Relaxed point defects in LaSrGeAlO6 (P42/mmc)

Each is one defect in a periodic cell, named by the atoms that it adds and removes. Nearby atoms may have rearranged, and its site needn't be the most stable one. Unless it was free, the lattice is the bulk crystal's, which may come from another functional.

One interstitial Au atom (Al8AuGe8La8O48Sr8, charge +3), loosely relaxed in r2SCAN:
81
Lattice="5.3752 5.3752 -7.5981 5.3752 -5.3752 -7.5981 -5.3752 5.3752 -7.5981" pbc="T T T"
La 5.357 5.35 -20.866
O 4.076 4.084 -19.102
O 6.685 4.044 -18.966
O 4.044 6.698 -19.027
Sr 2.682 2.682 -17.778
O 5.3 2.674 -17.086
Sr 8.05 2.686 -17.129
O 2.713 5.331 -17.111
Sr 2.674 8.06 -17.113
O 1.282 1.298 -15.204
O 4.067 1.299 -15.168
O 6.676 1.288 -15.213
O 9.418 1.29 -15.163
Au 2.673 2.684 -15.2
Ge 5.514 2.683 -15.197
O 1.282 4.07 -15.225
O 4.067 4.069 -15.184
Al 2.676 5.517 -15.196
O 1.295 6.679 -15.212
O 4.054 6.682 -15.163
O 1.297 9.437 -15.228
O 2.642 0.035 -13.28
La 5.376 -0.026 -13.269
O 8.01 0.015 -13.307
O 0.05 2.698 -13.306
O 5.355 2.695 -13.306
Sr 8.05 2.68 -13.262
O 2.639 5.309 -13.281
La -0.019 5.388 -13.275
O 0.05 8.07 -13.315
Sr 2.68 8.057 -13.281
Sr 2.671 2.685 -12.617
O 6.634 -1.277 -11.454
O -1.297 6.659 -11.513
O 4.029 -1.339 -11.408
Ge 2.675 -0.05 -11.365
Ge 8.052 0.044 -11.428
O 6.697 1.332 -11.378
Al -0.06 2.684 -11.361
Al 5.418 2.685 -11.362
O -1.333 4.045 -11.406
O 6.693 4.042 -11.365
Ge 2.676 5.417 -11.366
O 1.312 6.698 -11.383
O 4.034 6.702 -11.43
Al 0.039 8.058 -11.433
O 1.275 1.283 -11.296
O 4.091 1.273 -11.336
O 1.275 4.084 -11.279
O 4.086 4.089 -11.322
O 5.37 -2.706 -9.488
La -0.005 0.014 -9.529
O 2.707 -0.02 -9.486
La 5.345 0.022 -9.524
O -0.071 2.669 -9.479
O 5.364 2.674 -9.478
O -2.667 5.435 -9.512
La -0.006 5.354 -9.521
O 2.712 5.414 -9.487
La 5.348 5.353 -9.529
Sr 2.675 2.685 -9.381
Ge 5.207 -2.691 -7.596
O 1.304 -1.299 -7.63
O 4.045 -1.295 -7.589
Al 2.673 0.006 -7.597
O 1.294 1.307 -7.61
O 4.049 1.313 -7.569
Ge -0.015 2.684 -7.599
Ge 5.365 2.684 -7.597
O -1.318 4.065 -7.588
O 1.3 4.055 -7.63
O 4.055 4.061 -7.582
Al -2.699 5.228 -7.598
Al 2.674 5.362 -7.598
Sr 2.673 2.684 -5.815
La 0.002 0.015 -5.668
O 2.642 -0.048 -5.708
O -0.015 2.701 -5.718
O 1.267 1.28 -3.878
Ge 2.677 -0.049 -3.829
Al -0.064 2.684 -3.834

One interstitial Au atom (Al8AuGe8La8O48Sr8, charge +1), loosely relaxed in r2SCAN:
81
Lattice="5.3752 5.3752 -7.5981 5.3752 -5.3752 -7.5981 -5.3752 5.3752 -7.5981" pbc="T T T"
La 5.355 5.334 -20.866
O 4.066 4.048 -19.065
O 6.685 4.053 -19.048
O 4.061 6.668 -18.92
Sr 2.672 2.671 -17.724
O 5.393 2.719 -17.084
Sr 8.061 2.682 -17.094
O 2.638 5.278 -17.11
Sr 2.685 8.048 -17.09
O 9.274 1.408 -15.257
Al 8.047 0.011 -15.185
O 0.98 0.984 -15.169
O 4.128 1.214 -15.248
O 6.629 1.255 -15.154
Au 2.717 2.646 -15.189
Ge 5.475 2.728 -15.184
O 4.393 4.37 -15.201
Al 2.74 5.439 -15.187
O 1.271 6.597 -15.163
Ge 0.018 8.03 -15.188
O 1.283 4.076 -15.116
O 1.404 9.282 -15.119
La 5.348 0 -13.299
O 8.114 0.033 -13.296
O 2.728 0.064 -13.263
O -0.021 2.63 -13.28
O 5.274 2.658 -13.286
Sr 8.07 2.664 -13.276
O 2.764 5.348 -13.262
La 0.004 5.356 -13.283
O -0.037 7.997 -13.302
Sr 2.684 8.045 -13.281
Sr 2.685 2.681 -12.634
O 6.657 -1.295 -11.518
O 6.674 4.053 -11.459
O 4.032 -1.356 -11.367
Ge 2.687 -0.053 -11.355
Ge 8.057 0.028 -11.419
O 6.711 1.33 -11.414
Al -0.055 2.675 -11.353
Al 5.418 2.672 -11.351
O -1.364 3.999 -11.361
O 1.245 4.112 -11.373
Ge 2.685 5.406 -11.357
O -1.253 6.614 -11.394
O 1.36 6.725 -11.408
Al 0.048 8.048 -11.418
O 1.302 1.298 -11.305
O 4.092 1.266 -11.261
O 4.051 4.047 -11.263
O 4.072 6.67 -11.318
O 5.472 -2.685 -9.493
O 2.64 -0.065 -9.477
La 0.022 0.015 -9.504
La 5.399 -0.032 -9.479
O 0.034 2.721 -9.471
O 5.455 2.685 -9.473
La 5.354 5.342 -9.499
O -2.775 5.369 -9.507
La -0.007 5.365 -9.483
O 2.596 5.355 -9.478
Sr 2.685 2.676 -9.371
O -1.414 1.435 -7.652
Ge 5.287 -2.757 -7.59
O 4.142 -1.274 -7.611
Al 2.704 -0.039 -7.586
O 1.262 1.25 -7.564
O 4.024 1.338 -7.648
Ge -0.024 2.684 -7.585
O -1.285 4.098 -7.606
O 4.111 4.095 -7.607
Al -2.739 5.267 -7.586
O 1.482 -1.435 -7.513
O 1.343 4.01 -7.525
Sr 2.687 2.669 -5.807
La 0.015 0.002 -5.678
O 2.778 -0.009 -5.694
O -0.082 2.654 -5.7
O 1.319 1.3 -3.913
Ge 2.687 -0.058 -3.814
Al -0.05 2.679 -3.825

One interstitial Au atom (Al8AuGe8La8O48Sr8, charge +2, atomic moments summing to 0.9 μB), loosely relaxed in r2SCAN:
81
Lattice="5.3752 5.3752 -7.5981 5.3752 -5.3752 -7.5981 -5.3752 5.3752 -7.5981" pbc="T T T"
O 4.064 4.078 -19.133
O 4.049 6.693 -19.065
O 6.675 4.051 -18.927
Sr 2.685 2.683 -17.763
O 5.25 2.675 -17.094
Sr 8.05 2.686 -17.112
O 2.761 5.339 -17.115
La 5.356 5.374 -17.102
Sr 2.666 8.061 -17.1
O 6.707 1.314 -15.255
O 1.201 4.151 -15.258
O 1.314 9.414 -15.262
Al 8.05 0.002 -15.196
O 1.202 1.217 -15.244
Au 2.675 2.683 -15.19
Ge 5.489 2.684 -15.198
Al 2.676 5.492 -15.196
O 1.313 6.702 -15.244
O 4.15 1.216 -15.133
O 9.393 1.314 -15.12
O 4.15 4.152 -15.149
O 4.037 6.704 -15.13
La -0.001 0 -13.294
O 2.591 0.029 -13.277
La 5.375 -0.018 -13.277
O 7.958 0.01 -13.306
O 0.1 2.697 -13.298
O 5.41 2.696 -13.301
Sr 8.052 2.683 -13.282
O 2.592 5.316 -13.277
La -0.001 5.371 -13.287
O 0.088 8.072 -13.311
Sr 2.683 8.059 -13.291
Sr 2.667 2.683 -12.634
O 4.022 -1.341 -11.45
O -1.316 6.67 -11.548
O 4.027 6.703 -11.467
O 6.628 -1.276 -11.422
Ge 2.674 -0.05 -11.365
Ge 8.051 0.043 -11.428
O 4.098 1.269 -11.375
Al -0.063 2.684 -11.358
Al 5.422 2.685 -11.364
O -1.328 4.05 -11.448
O 4.094 4.095 -11.358
Ge 2.673 5.417 -11.365
Al 0.04 8.058 -11.436
O 1.289 1.292 -11.262
O 6.704 1.335 -11.345
O 6.7 4.039 -11.327
O 1.304 6.694 -11.347
O 1.291 4.072 -11.249
O 5.318 -2.706 -9.492
O 2.766 -0.016 -9.488
La 5.344 0.007 -9.517
O -0.114 2.673 -9.482
O 5.312 2.671 -9.48
O -2.616 5.428 -9.517
La -0.024 5.376 -9.509
O 2.768 5.405 -9.488
La 5.35 5.358 -9.51
Sr 2.676 2.682 -9.374
O 1.331 -1.321 -7.674
O 1.289 4.065 -7.663
Ge 5.237 -2.692 -7.595
Al 2.674 -0.009 -7.598
O 1.291 1.304 -7.646
Ge -0.022 2.684 -7.6
Ge 5.373 2.684 -7.596
O -1.338 4.04 -7.551
Al -2.701 5.25 -7.597
O 4.019 -1.321 -7.539
O 4.06 1.303 -7.533
O 4.058 4.062 -7.548
Sr 2.674 2.683 -5.822
La 0.003 0.006 -5.683
O 2.583 -0.038 -5.708
O 0.037 2.695 -5.716
Ge 2.676 -0.048 -3.83
O 1.255 1.274 -3.838
Al -0.071 2.684 -3.831
